Relaxed surfaces of AlZnAsS (Pca21)

Miller indices refer to the conventional cell with roughly a = 6.8 Å, b = 7.8 Å, c = 6.4 Å. A slab's termination, or an adsorbate's site, needn't be the most stable one. Unless it was free, the lattice is the bulk crystal's, which may come from another functional.

A (010) slab (8 Al, 8 As, 8 S and 8 Zn atoms), relaxed in r2SCAN:
32
Lattice="6.4355 0 0 0 6.769 0 0 0 27.6309" pbc="T T F"
S 2.469 0.535 6.921
S 5.686 2.85 6.921
Zn 0.284 0.885 7.47
Zn 3.502 2.5 7.47
Al 6.328 3.878 8.859
As 2.326 3.981 8.917
As 5.544 6.173 8.917
Al 3.11 6.276 8.859
As 2.327 0.578 10.919
As 5.545 2.807 10.919
Al 6.326 0.502 10.954
Al 3.109 2.882 10.954
Zn 0.037 3.971 12.813
Zn 3.255 6.183 12.813
S 2.429 3.945 12.892
S 5.647 6.208 12.892
S 2.429 0.561 14.739
S 5.647 2.824 14.739
Zn 0.037 0.586 14.818
Zn 3.255 2.798 14.818
Al 6.326 3.887 16.677
As 2.327 3.962 16.711
As 5.545 6.191 16.711
Al 3.109 6.267 16.677
As 2.326 0.596 18.714
As 5.544 2.788 18.714
Al 6.328 0.493 18.772
Al 3.11 2.891 18.772
Zn 0.284 4.269 20.161
Zn 3.502 5.884 20.161
S 2.469 3.919 20.71
S 5.686 6.234 20.71
